Relaxed point defects in GeTi3O8 (Cmmm)

Each is one defect in a periodic cell, named by the atoms that it adds and removes. Nearby atoms may have rearranged, and its site needn't be the most stable one. Unless it was free, the lattice is the bulk crystal's, which may come from another functional.

O in place of one Ti atom (Ge8O65Ti23, charge -4), loosely relaxed in r2SCAN:
96
Lattice="6.4278 -6.4402 -5.8783 6.4278 6.4402 -5.8783 6.4278 -6.4402 5.8783" pbc="T T T"
O 13.285 -1.231 -10.582
O 12.199 -1.504 -9.694
O 10.791 0.203 -8.754
Ti 9.665 3.068 -8.816
Ti 12.84 -3.104 -7.365
Ti 9.648 -0.049 -7.366
O 9.584 -4.457 -7.267
O 16.089 -4.45 -7.298
O 9.683 -1.97 -7.319
O 9.644 2.002 -7.264
O 12.829 -1.349 -7.13
O 10.941 -6.432 -5.874
O 14.808 -6.444 -5.865
Ge 9.627 -3.188 -5.875
O 7.722 -3.13 -5.913
O 8.336 0.018 -5.852
Ge 12.845 0.005 -5.931
O 7.733 3.168 -5.931
O 11.532 -3.262 -5.825
O 14.161 -3.248 -5.84
Ge 6.421 0.025 -5.835
O 10.918 0.01 -5.847
O 6.426 -5.09 -4.622
O 12.863 -5.181 -4.455
O 16.09 -4.457 -4.484
O 9.601 -4.444 -4.456
Ti 12.847 -3.161 -4.457
O 12.856 -7.65 -4.44
Ti 9.509 -6.452 -4.363
Ti 6.431 -3.329 -4.415
O 9.64 -1.96 -4.432
O 6.427 -1.224 -4.425
O 12.854 -1.229 -4.427
Ti 9.658 -0.016 -4.419
O 6.421 1.271 -4.432
O 9.645 1.998 -4.444
Ti 6.385 3.279 -4.41
Ti 16.209 -6.502 -4.345
O 11.578 -9.6 -2.947
O 14.099 -9.636 -2.938
O 8.432 -6.378 -2.912
O 10.898 -6.412 -2.947
O 14.779 -6.431 -2.935
Ti 12.847 -6.296 -2.934
Ti 9.644 -3.289 -2.933
O 14.122 -3.253 -2.941
O 5.158 -3.226 -2.942
O 7.691 -3.22 -2.938
O 11.594 -3.237 -2.942
O 4.468 0.039 -2.947
Ti 6.436 -0.008 -2.912
O 8.401 0.027 -2.919
O 10.898 0.027 -2.938
O 5.104 2.951 -2.852
Ti 3.222 3.06 -2.928
O 7.691 3.208 -2.934
Ti 9.621 3.162 -2.937
Ti 12.843 -9.532 -1.466
Ti 9.58 -6.455 -1.501
Ti 6.426 -3.358 -1.47
Ti 12.895 -3.134 -1.465
O 12.884 -1.205 -1.485
O 9.605 -8.401 -1.429
O 12.848 -7.633 -1.427
O 12.831 -5.168 -1.408
O 9.633 -4.436 -1.403
O 3.208 -1.967 -1.447
O 9.643 -1.958 -1.438
O 6.427 -1.243 -1.433
Ti 3.295 -0.055 -1.435
Ti 9.612 -0.018 -1.432
O 6.464 1.243 -1.4
O 6.429 -5.111 -1.29
Ge 12.881 -12.761 -0.076
O 1.951 0.068 -0.074
Ge 9.639 -9.628 0.001
O 11.544 -9.583 -0.034
O 8.348 -6.441 0.022
O 10.934 -6.433 0.01
Ge 3.21 -3.184 0.006
O 5.115 -3.157 0.033
Ge 9.635 -3.177 0.008
O 11.557 -3.175 -0.025
O 7.73 -3.15 0.027
Ge 6.448 0.004 -0.013
O 10.978 -0.036 -0.007
Ti 9.643 -6.501 1.438
O 6.423 -5.166 1.416
O 9.621 -4.455 1.395
Ti 6.426 -3.125 1.446
O 3.172 -1.955 1.428
O 9.632 -8.416 1.453
O 9.64 -1.978 1.467
O 8.399 -6.393 2.924
Ti 6.457 -6.333 2.89
O 6.415 -5.126 4.383

O in place of one Ti atom (Ge8O65Ti23, charge -1, atomic moments summing to 0.9 μB), loosely relaxed in r2SCAN:
96
Lattice="6.4278 -6.4402 -5.8783 6.4278 6.4402 -5.8783 6.4278 -6.4402 5.8783" pbc="T T T"
O 12.625 -1.184 -10.308
O 12.365 -0.458 -9.145
O 11.067 -0.187 -8.985
Ti 12.875 -3.168 -7.356
O 9.63 -4.468 -7.325
O 16.065 -4.471 -7.334
O 9.694 -1.965 -7.317
O 9.66 1.954 -7.31
Ti 9.567 0.024 -7.236
O 12.876 -1.4 -7.102
O 10.91 -6.434 -5.875
Ge 12.797 -6.422 -5.893
O 7.746 -3.154 -5.935
Ge 9.655 -3.229 -5.884
Ge 16.082 -3.243 -5.881
O 8.354 -0.013 -5.878
O 10.927 -0.009 -5.877
Ge 12.866 -0.029 -5.908
Ge 9.644 3.212 -5.873
O 11.556 -3.295 -5.835
O 14.176 -3.293 -5.83
O 7.711 3.255 -5.847
O 6.446 -5.079 -4.644
Ti 15.952 -6.413 -4.538
O 9.602 -4.463 -4.451
O 9.66 -1.97 -4.458
O 6.432 -1.242 -4.468
O 6.431 1.205 -4.453
O 12.877 -7.653 -4.445
Ti 9.529 -6.399 -4.377
O 12.887 -5.201 -4.446
O 16.103 -4.493 -4.44
Ti 6.441 -3.314 -4.42
Ti 12.861 -3.188 -4.441
O 12.853 -1.255 -4.427
Ti 9.697 0.038 -4.378
O 9.637 1.964 -4.449
Ti 6.416 3.028 -4.402
O 11.596 -9.62 -2.956
O 14.124 -9.626 -2.957
Ti 16.055 -9.599 -2.952
O 8.393 -0.022 -2.962
O 5.169 3.206 -2.952
O 7.684 3.227 -2.976
Ti 9.653 -9.562 -2.94
O 8.423 -6.465 -2.94
O 10.916 -6.417 -2.939
O 14.94 -6.435 -2.942
Ti 12.786 -6.337 -2.935
O 5.169 -3.232 -2.948
O 7.69 -3.209 -2.939
Ti 9.632 -3.157 -2.945
O 11.601 -3.233 -2.924
O 14.118 -3.215 -2.918
Ti 3.225 -3.147 -2.939
Ti 6.439 -0.171 -2.872
O 4.473 -0.024 -2.933
O 10.922 -0.004 -2.946
Ti 12.862 -9.59 -1.462
O 12.882 -7.657 -1.462
Ti 9.527 -6.404 -1.501
Ti 6.425 -3.426 -1.471
Ti 12.852 -3.142 -1.461
Ti 9.67 0.04 -1.518
O 9.611 -8.421 -1.42
O 12.892 -5.187 -1.407
O 9.626 -4.464 -1.434
O 3.216 -1.987 -1.421
O 9.651 -1.969 -1.431
O 6.419 -1.274 -1.398
O 12.833 -1.218 -1.395
Ti 3.242 0.036 -1.44
O 6.432 1.217 -1.449
O 6.415 -5.18 -1.316
Ge 12.838 -12.767 -0.067
O 11.556 -9.61 -0.052
Ge 12.812 -6.471 -0.007
O 8.36 -6.442 0.035
O 10.929 -6.447 -0.009
O 5.127 -3.204 0.023
O 7.73 -3.211 0.016
Ge 9.639 -3.232 -0.009
O 11.564 -3.236 0.006
O 1.892 -0.027 -0.018
O 8.331 -0.007 -0.047
O 10.91 0.043 -0.041
O 9.645 -8.431 1.426
Ti 9.698 -6.413 1.438
O 6.429 -5.193 1.432
O 9.653 -4.472 1.435
Ti 6.426 -3.143 1.427
O 3.211 -1.972 1.419
O 9.64 -1.975 1.401
O 8.406 -6.461 2.938
Ti 6.519 -6.365 2.885
O 6.432 -5.15 4.37

O in place of one Ti atom (Ge8O65Ti23, charge -3, atomic moments summing to 0.9 μB), loosely relaxed in r2SCAN:
96
Lattice="6.4278 -6.4402 -5.8783 6.4278 6.4402 -5.8783 6.4278 -6.4402 5.8783" pbc="T T T"
O 13.201 -1.259 -10.594
O 12.226 -1.421 -9.735
O 14.101 -3.206 -8.828
O 10.791 0.203 -8.761
Ti 9.661 3.105 -8.809
Ti 9.667 -0.034 -7.366
O 9.584 -4.455 -7.267
O 16.073 -4.445 -7.306
Ti 12.829 -3.141 -7.34
O 9.69 -1.967 -7.322
O 9.64 2.005 -7.269
O 12.808 -1.36 -7.181
O 8.37 -6.372 -5.933
O 10.944 -6.424 -5.882
Ge 12.877 -6.416 -5.881
O 14.808 -6.439 -5.861
Ge 9.629 -3.184 -5.872
O 7.721 -3.134 -5.912
Ge 6.417 0.005 -5.856
O 8.332 0.016 -5.854
Ge 12.838 -0.02 -5.949
O 7.728 3.149 -5.903
O 11.537 -3.266 -5.825
O 14.152 -3.237 -5.839
O 10.917 0.016 -5.846
O 6.433 -5.098 -4.606
O 9.611 -4.439 -4.451
O 16.077 -4.442 -4.478
O 12.85 -7.64 -4.439
Ti 9.565 -6.442 -4.372
O 12.863 -5.167 -4.447
Ti 6.425 -3.329 -4.414
Ti 12.851 -3.169 -4.436
O 9.643 -1.959 -4.429
O 6.42 -1.228 -4.437
O 12.847 -1.232 -4.449
Ti 9.63 -0.019 -4.419
O 6.431 1.238 -4.434
O 9.642 1.996 -4.435
Ti 6.43 3.097 -4.383
Ti 16.168 -6.463 -4.347
O 11.58 -9.591 -2.952
O 14.106 -9.613 -2.946
O 8.428 -6.411 -2.944
O 10.905 -6.409 -2.946
O 14.775 -6.435 -2.938
Ti 12.849 -6.291 -2.924
Ti 9.634 -3.283 -2.929
O 5.161 -3.22 -2.936
O 7.69 -3.21 -2.935
O 11.597 -3.214 -2.922
O 14.113 -3.225 -2.927
Ti 6.432 -0.12 -2.871
O 4.472 0.022 -2.947
O 8.394 0.005 -2.919
O 10.899 0.02 -2.935
O 5.122 2.949 -2.865
Ti 3.224 3.084 -2.923
Ti 9.65 3.175 -2.935
Ti 12.852 -9.53 -1.463
Ti 9.554 -6.452 -1.515
Ti 6.428 -3.384 -1.462
Ti 12.876 -3.117 -1.45
O 9.606 -8.398 -1.434
O 12.844 -7.633 -1.439
O 12.83 -5.16 -1.402
O 9.636 -4.437 -1.401
O 3.202 -1.963 -1.438
O 9.656 -1.958 -1.424
O 6.428 -1.259 -1.405
O 12.886 -1.191 -1.446
Ti 3.269 -0.04 -1.444
Ti 9.631 -0.021 -1.436
O 6.469 1.227 -1.414
O 6.437 -5.131 -1.302
Ge 12.884 -12.695 -0.113
Ge 9.635 -9.625 -0.002
O 11.546 -9.595 -0.037
O 8.34 -6.448 0.011
O 10.93 -6.427 0.009
Ge 3.213 -3.189 0.01
O 5.12 -3.171 0.03
O 7.737 -3.153 0.029
Ge 9.646 -3.177 0.018
O 11.571 -3.177 0.026
O 10.979 0.003 -0.006
O 9.634 -8.409 1.449
Ti 9.651 -6.488 1.434
O 6.426 -5.163 1.41
O 9.613 -4.454 1.404
Ti 6.439 -3.112 1.44
O 3.17 -1.952 1.424
O 9.688 -1.963 1.476
O 8.394 -6.41 2.929
Ti 6.449 -6.336 2.854
O 6.422 -5.101 4.345

O in place of one Ge atom (Ge7O65Ti24, charge -2), loosely relaxed in r2SCAN:
96
Lattice="6.4278 -6.4402 -5.8783 6.4278 6.4402 -5.8783 6.4278 -6.4402 5.8783" pbc="T T T"
O 12.741 -1.465 -9.942
Ti 12.825 -0.036 -8.906
O 10.857 0.021 -8.779
Ti 12.828 -3.225 -7.361
O 9.607 -4.477 -7.309
O 16.1 -4.46 -7.323
O 9.642 -1.985 -7.292
O 12.84 -1.272 -7.268
Ti 9.625 0.057 -7.339
O 9.628 1.979 -7.304
O 7.018 5.779 -6.097
O 10.909 -6.414 -5.873
Ge 12.863 -6.39 -5.889
O 14.761 -6.418 -5.873
Ge 9.625 -3.251 -5.882
O 11.54 -3.255 -5.859
O 14.148 -3.259 -5.872
O 7.703 -3.226 -5.904
Ge 16.061 -3.239 -5.879
Ge 6.41 -0.015 -5.859
O 8.336 0.003 -5.865
O 10.912 0 -5.874
Ge 12.837 -0.025 -5.888
O 7.71 3.174 -5.86
Ge 9.628 3.21 -5.881
O 12.841 -7.669 -4.488
Ti 16.13 -6.392 -4.462
O 9.632 -1.991 -4.475
O 6.425 -1.26 -4.456
O 12.871 -1.25 -4.47
Ti 9.648 -6.412 -4.398
O 12.831 -5.19 -4.422
O 9.591 -4.482 -4.448
O 16.084 -4.459 -4.438
Ti 6.422 -3.341 -4.419
Ti 12.858 -3.163 -4.443
Ti 9.636 0.055 -4.413
O 6.403 1.212 -4.435
O 9.658 1.972 -4.444
Ti 6.404 3.182 -4.426
O 6.436 -5.112 -4.253
O 14.112 -9.566 -2.975
O 11.565 -9.545 -2.99
O 10.874 -6.473 -2.973
Ti 12.904 -6.519 -2.985
O 14.116 -3.256 -2.953
Ti 3.226 -3.116 -2.951
O 10.908 -0.076 -2.95
O 4.484 -0.036 -2.986
O 8.389 -0.028 -2.953
Ti 9.61 -9.566 -2.933
Ti 16.066 -9.555 -2.939
O 8.389 -6.465 -2.941
O 14.787 -6.473 -2.92
O 5.153 -3.164 -2.91
O 11.609 -3.157 -2.909
O 7.695 -3.143 -2.904
Ti 9.624 -3.096 -2.946
Ti 6.496 -0.111 -2.941
O 5.119 3.086 -2.886
O 7.693 3.129 -2.901
Ti 12.83 -9.654 -1.462
Ti 9.623 -6.386 -1.478
Ti 12.875 -3.352 -1.482
Ti 6.421 -3.284 -1.456
O 13.163 -1.261 -1.474
Ti 3.313 0.054 -1.546
O 9.62 -8.418 -1.415
O 12.828 -7.662 -1.424
O 6.418 -5.192 -1.389
O 12.844 -5.216 -1.429
O 9.642 -4.463 -1.449
O 3.201 -1.977 -1.428
O 9.636 -1.979 -1.415
O 6.403 -1.238 -1.405
Ti 9.708 0.048 -1.415
O 6.413 1.239 -1.435
O 1.91 -0.038 -0.151
O 11.553 -9.662 -0.006
O 8.352 -6.43 -0.018
O 10.923 -6.435 -0.023
O 5.115 -3.207 0.003
O 7.722 -3.204 0
Ge 9.645 -3.227 -0.008
O 11.568 -3.211 -0.03
O 10.832 -0.004 0.002
O 9.625 -8.415 1.408
Ti 9.625 -6.382 1.43
O 6.425 -5.178 1.395
O 9.631 -4.461 1.406
O 3.144 -1.973 1.402
O 9.67 -1.98 1.423
Ti 6.416 -3.221 1.46
O 8.417 -6.411 2.903
Ti 6.426 -6.323 2.973
O 6.379 -5.041 4.177

O in place of one Ge atom (Ge7O65Ti24, charge -4), loosely relaxed in r2SCAN:
96
Lattice="6.4278 -6.4402 -5.8783 6.4278 6.4402 -5.8783 6.4278 -6.4402 5.8783" pbc="T T T"
O 12.888 -1.377 -10.095
O 11.58 -3.26 -8.777
Ti 9.65 -3.064 -8.801
O 10.881 0 -8.791
Ti 12.862 -3.166 -7.368
O 16.088 -4.463 -7.274
O 9.63 -4.426 -7.313
O 9.648 -1.953 -7.272
O 12.859 -1.251 -7.269
Ti 9.642 0.103 -7.35
O 9.65 2.016 -7.319
O 8.516 -6.376 -5.858
O 10.992 -6.428 -5.862
Ge 12.89 -6.435 -5.876
O 7.718 -3.205 -5.878
Ge 9.635 -3.211 -5.868
O 11.549 -3.239 -5.872
O 14.153 -3.224 -5.869
Ge 16.061 -3.214 -5.867
Ge 6.435 0.021 -5.867
O 8.345 0.023 -5.881
O 10.921 0.017 -5.873
O 17.26 -6.375 -5.824
O 7.733 3.134 -5.847
Ti 16.077 -6.348 -4.454
O 9.603 -4.461 -4.463
O 9.639 1.984 -4.472
O 12.867 -7.678 -4.437
Ti 9.62 -6.514 -4.438
O 12.909 -5.196 -4.445
O 16.055 -4.418 -4.409
Ti 6.427 -3.25 -4.415
Ti 12.83 -3.217 -4.442
O 9.657 -1.987 -4.43
O 12.835 -1.25 -4.447
O 6.443 -1.231 -4.445
Ti 9.623 -0.074 -4.406
O 6.424 1.237 -4.422
Ti 6.445 3.257 -4.442
O 6.411 -5.056 -4.241
Ti 6.42 -6.431 -3.076
O 11.581 -9.595 -2.961
O 14.131 -9.57 -2.95
O 11.567 -3.427 -3.006
O 10.853 0.175 -3.02
Ti 12.847 -6.467 -2.933
O 8.409 -6.412 -2.908
O 10.913 -6.416 -2.904
O 14.806 -6.44 -2.898
Ti 9.635 -3.378 -2.927
O 7.695 -3.18 -2.901
O 14.097 -3.159 -2.94
Ti 3.231 -3.053 -2.936
O 5.149 -3.121 -2.895
O 4.494 -0.005 -2.948
Ti 6.475 0.003 -2.914
O 8.394 -0.001 -2.933
O 7.711 3.14 -2.896
Ti 9.648 3.069 -2.937
O 12.024 -1.394 -1.753
Ti 12.851 -9.704 -1.456
Ti 9.629 -6.523 -1.451
Ti 6.439 -3.254 -1.452
Ti 12.855 -3.195 -1.488
O 9.639 -8.428 -1.422
O 12.85 -7.663 -1.417
O 6.429 -5.175 -1.385
O 12.867 -5.167 -1.417
O 9.63 -4.467 -1.386
O 3.195 -1.953 -1.392
O 9.625 -1.996 -1.44
O 6.441 -1.251 -1.411
Ti 9.796 -0.074 -1.425
Ti 3.213 0.1 -1.4
O 6.437 1.253 -1.42
O 13.34 -1.244 -1.173
O 11.556 -9.652 0.007
Ge 6.427 -6.44 0.015
O 8.368 -6.441 0.016
O 10.947 -6.423 0.003
Ge 3.207 -3.21 0.009
O 5.129 -3.204 0.023
O 7.729 -3.198 0.023
Ge 9.646 -3.203 0.011
O 11.564 -3.231 0.023
O 8.352 0 -0.008
O 9.644 -8.39 1.413
O 6.459 -5.192 1.441
O 9.64 -4.43 1.442
O 3.187 -1.987 1.449
O 9.665 -1.955 1.424
Ti 9.691 -6.336 1.488
Ti 6.429 -3.266 1.475
O 8.432 -6.432 2.922
Ti 6.479 -6.463 3.073
O 6.417 -5.071 4.213

O in place of one Ge atom (Ge7O65Ti24, charge -1, atomic moments summing to 0.9 μB), loosely relaxed in r2SCAN:
96
Lattice="6.4278 -6.4402 -5.8783 6.4278 6.4402 -5.8783 6.4278 -6.4402 5.8783" pbc="T T T"
O 12.821 -1.447 -10.023
Ti 12.842 -0.035 -8.921
O 10.867 -0.003 -8.79
O 9.584 -4.509 -7.296
O 16.099 -4.459 -7.32
Ti 12.821 -3.22 -7.346
O 9.637 -2 -7.296
O 12.848 -1.278 -7.285
Ti 9.643 0.043 -7.337
O 9.629 1.974 -7.3
O 10.889 -6.436 -5.879
Ge 12.875 -6.392 -5.891
O 14.761 -6.418 -5.876
Ge 9.618 -3.258 -5.881
O 11.535 -3.253 -5.856
O 14.141 -3.257 -5.868
O 7.697 -3.239 -5.899
Ge 16.052 -3.231 -5.878
O 8.345 -0.005 -5.87
O 10.917 -0.009 -5.878
Ge 12.829 -0.032 -5.909
O 7.712 3.193 -5.867
Ge 9.629 3.219 -5.879
Ge 6.417 -0.036 -5.85
O 12.839 -7.66 -4.488
Ti 16.141 -6.404 -4.473
O 9.592 -4.498 -4.454
O 9.629 -1.999 -4.467
O 12.868 -1.244 -4.48
O 12.827 -5.189 -4.428
O 16.076 -4.459 -4.438
Ti 6.413 -3.324 -4.422
Ti 12.851 -3.162 -4.431
O 6.43 -1.263 -4.443
Ti 9.637 0.043 -4.421
O 6.413 1.209 -4.447
O 9.657 1.973 -4.449
Ti 6.4 3.172 -4.411
Ti 9.742 -6.413 -4.32
O 6.433 -5.115 -4.253
O 14.102 -9.56 -2.978
O 11.562 -9.538 -2.995
Ti 12.942 -6.51 -2.983
O 10.913 -0.07 -2.95
O 4.491 -0.025 -2.993
O 8.403 -0.014 -2.951
Ti 9.602 -9.594 -2.93
Ti 16.049 -9.575 -2.941
O 8.415 -6.455 -2.939
O 10.905 -6.458 -2.932
O 14.805 -6.462 -2.926
O 5.15 -3.168 -2.907
O 7.688 -3.157 -2.909
O 11.607 -3.161 -2.902
O 14.104 -3.229 -2.928
Ti 9.618 -3.115 -2.938
Ti 6.52 -0.095 -2.935
O 5.124 3.111 -2.896
O 7.683 3.116 -2.901
Ti 3.358 0.022 -1.575
Ti 12.82 -9.646 -1.459
Ti 12.864 -3.388 -1.464
Ti 6.426 -3.287 -1.456
O 9.612 -8.419 -1.421
O 12.843 -7.66 -1.427
Ti 9.601 -6.397 -1.437
O 6.421 -5.198 -1.404
O 12.851 -5.224 -1.422
O 9.641 -4.47 -1.437
O 3.194 -1.968 -1.426
O 9.632 -1.981 -1.419
O 6.41 -1.235 -1.411
O 13.133 -1.202 -1.408
Ti 9.71 0.043 -1.406
O 6.399 1.237 -1.433
O 0.532 -0.493 -0.25
O 1.806 -0.073 -0.144
O 11.543 -9.66 -0.003
O 8.338 -6.434 -0.011
O 10.931 -6.448 -0.019
O 5.112 -3.199 -0.001
O 7.717 -3.205 0.002
Ge 9.64 -3.227 -0.007
O 11.564 -3.216 -0.026
O 10.849 -0.007 -0.001
O 9.621 -8.417 1.419
Ti 9.62 -6.393 1.423
O 6.418 -5.174 1.378
O 9.629 -4.47 1.408
O 3.141 -1.955 1.405
O 9.663 -1.987 1.426
Ti 6.407 -3.196 1.452
Ti 9.652 -9.595 2.926
O 8.42 -6.422 2.905
Ti 6.425 -6.283 2.912
O 6.379 -5.033 4.151

O in place of one Ge atom (Ge7O65Ti24, charge -3, atomic moments summing to 0.9 μB), loosely relaxed in r2SCAN:
96
Lattice="6.4278 -6.4402 -5.8783 6.4278 6.4402 -5.8783 6.4278 -6.4402 5.8783" pbc="T T T"
O 12.877 -1.378 -10.149
Ti 12.856 -0.03 -8.959
O 11.585 -3.253 -8.775
Ti 9.65 -3.071 -8.805
O 10.877 -0.002 -8.797
O 9.641 -4.413 -7.306
O 16.077 -4.44 -7.287
Ti 12.86 -3.185 -7.333
O 9.647 -1.951 -7.277
O 12.861 -1.256 -7.282
Ti 9.625 0.089 -7.341
O 9.649 2.005 -7.306
O 8.499 -6.36 -5.869
O 10.984 -6.415 -5.868
Ge 12.865 -6.405 -5.888
O 14.744 -6.421 -5.873
O 17.238 -6.384 -5.872
O 7.723 -3.215 -5.874
Ge 9.643 -3.201 -5.861
O 11.556 -3.226 -5.853
O 14.152 -3.224 -5.851
O 8.338 0.013 -5.877
O 10.926 0.013 -5.871
Ge 12.856 -0.016 -5.879
O 7.721 3.139 -5.86
Ge 6.43 -0.035 -5.832
O 12.858 -7.686 -4.471
Ti 9.607 -6.486 -4.454
Ti 16.118 -6.353 -4.459
O 9.644 1.993 -4.461
O 12.874 -5.191 -4.427
O 9.63 -4.445 -4.441
O 16.066 -4.421 -4.414
Ti 6.428 -3.285 -4.416
Ti 12.846 -3.194 -4.408
O 9.655 -1.973 -4.429
O 6.434 -1.258 -4.426
O 12.844 -1.244 -4.436
Ti 9.641 -0.052 -4.407
O 6.423 1.223 -4.429
Ti 6.434 3.241 -4.404
O 6.411 -5.075 -4.233
O 11.587 -9.583 -2.962
O 14.123 -9.571 -2.955
Ti 12.852 -6.551 -2.99
O 10.848 0.124 -2.98
O 8.408 -6.425 -2.92
O 10.916 -6.436 -2.908
O 14.799 -6.441 -2.907
Ti 9.621 -3.322 -2.919
O 11.592 -3.335 -2.94
O 7.697 -3.173 -2.897
O 14.101 -3.211 -2.903
Ti 3.235 -3.071 -2.929
O 5.153 -3.14 -2.896
O 4.483 0.002 -2.948
Ti 6.439 -0.03 -2.921
O 8.376 0.006 -2.946
Ti 9.643 3.121 -2.943
O 7.701 3.159 -2.893
O 12.192 -1.377 -1.609
Ti 9.643 -6.506 -1.459
Ti 12.851 -9.674 -1.446
O 9.633 -8.414 -1.413
O 12.855 -7.674 -1.413
O 6.426 -5.181 -1.389
O 12.859 -5.241 -1.409
O 9.635 -4.458 -1.402
Ti 12.862 -3.428 -1.443
Ti 6.429 -3.271 -1.449
O 9.671 -1.97 -1.43
O 3.195 -1.947 -1.402
O 6.434 -1.243 -1.411
O 13.492 -1.222 -1.365
Ti 9.663 -0.021 -1.415
Ti 3.218 0.116 -1.415
O 6.427 1.265 -1.43
O 11.555 -9.651 0.008
Ge 9.635 -9.643 0.018
O 8.361 -6.428 0.012
O 10.948 -6.432 -0.001
O 11.57 -3.275 0.022
Ge 3.209 -3.202 0.005
O 5.128 -3.2 0.021
O 7.733 -3.197 0.018
Ge 9.655 -3.196 0.005
O 9.632 -8.388 1.43
O 6.436 -5.187 1.43
O 9.644 -4.423 1.436
O 3.18 -1.974 1.434
O 9.671 -1.951 1.421
Ti 9.666 -6.336 1.474
Ti 6.433 -3.264 1.462
O 8.429 -6.357 2.905
Ti 6.441 -6.361 3.03
O 6.412 -5.066 4.239

Ti in place of one O atom (Ge8O63Ti25, charge +2), loosely relaxed in r2SCAN:
96
Lattice="6.4278 -6.4402 -5.8783 6.4278 6.4402 -5.8783 6.4278 -6.4402 5.8783" pbc="T T T"
O 13.057 -1.371 -10.239
O 11.558 -3.244 -8.777
O 10.926 -0.105 -8.82
Ti 12.904 -0.092 -8.813
O 9.596 -4.476 -7.28
O 16.103 -4.452 -7.342
Ti 12.854 -3.244 -7.315
O 9.606 -1.989 -7.292
O 12.897 -1.264 -7.287
Ti 9.666 0.001 -7.335
O 9.7 1.957 -7.347
O 10.988 -6.447 -5.87
Ge 12.938 -6.436 -5.879
O 14.831 -6.408 -5.881
O 17.411 -6.38 -5.878
O 7.655 -3.293 -5.879
O 14.147 -3.278 -5.88
Ge 9.596 -3.219 -5.879
O 11.547 -3.236 -5.879
Ge 16.057 -3.229 -5.88
Ge 6.439 0.01 -5.879
O 8.377 0.031 -5.879
O 10.951 -0.027 -5.879
Ge 12.86 -0.006 -5.879
O 7.701 3.086 -5.882
Ge 9.729 3.066 -5.88
O 12.918 -7.694 -4.479
O 9.594 -4.471 -4.476
O 9.605 -1.987 -4.467
O 12.898 -1.264 -4.471
O 6.478 -1.229 -4.475
Ti 16.12 -6.394 -4.414
O 12.852 -5.213 -4.439
O 16.101 -4.453 -4.418
Ti 12.854 -3.245 -4.444
Ti 6.374 -3.126 -4.392
Ti 9.677 0.004 -4.42
O 6.421 1.212 -4.438
O 9.698 1.958 -4.412
Ti 6.302 3.072 -4.352
Ti 9.839 -6.31 -4.344
O 6.291 -5.077 -4.239
Ti 16.009 -9.558 -2.966
O 11.556 -9.511 -3
Ti 12.928 -6.532 -2.998
O 8.433 -6.406 -2.969
O 14.094 -3.304 -2.953
O 11.557 -3.243 -2.984
O 4.534 -0.102 -3.006
Ti 9.584 -9.565 -2.933
O 14.093 -9.624 -2.946
O 10.962 -6.542 -2.878
O 14.848 -6.441 -2.939
O 7.665 -3.182 -2.934
O 5.129 -3.073 -2.881
Ti 9.583 -3.109 -2.912
Ti 6.511 -0.088 -2.885
O 10.927 -0.104 -2.941
Ti 12.919 -0.091 -2.945
O 8.421 0 -2.941
O 7.666 3.136 -2.926
Ti 12.799 -9.567 -1.488
Ti 12.73 -3.372 -1.529
Ti 6.426 -3.285 -1.463
O 13.052 -1.373 -1.521
Ti 3.44 0.124 -1.513
Ti 9.7 0.053 -1.465
O 9.591 -8.416 -1.416
O 12.906 -7.67 -1.405
Ti 9.625 -6.408 -1.431
O 6.427 -5.211 -1.432
O 12.846 -5.23 -1.442
O 9.643 -4.463 -1.449
O 9.642 -1.97 -1.409
O 6.485 -1.252 -1.403
O 6.418 1.226 -1.44
O 2.998 -1.935 -1.307
Ge 12.806 -12.342 -0.001
O 11.539 -9.645 -0.001
O 8.355 -6.422 0.002
O 10.944 -6.446 -0.002
O 5.14 -3.191 -0.001
O 7.714 -3.245 -0.002
Ge 9.618 -3.244 0
O 11.543 -3.226 -0.001
Ti 1.418 -1.385 -0.008
O 2.991 -1.935 1.304
O 9.591 -8.417 1.415
O 6.426 -5.21 1.43
O 9.643 -4.465 1.447
O 9.639 -1.972 1.41
Ti 9.63 -6.413 1.454
Ti 6.427 -3.285 1.46
Ti 9.585 -9.574 2.928
O 8.433 -6.406 2.974
O 6.289 -5.077 4.237
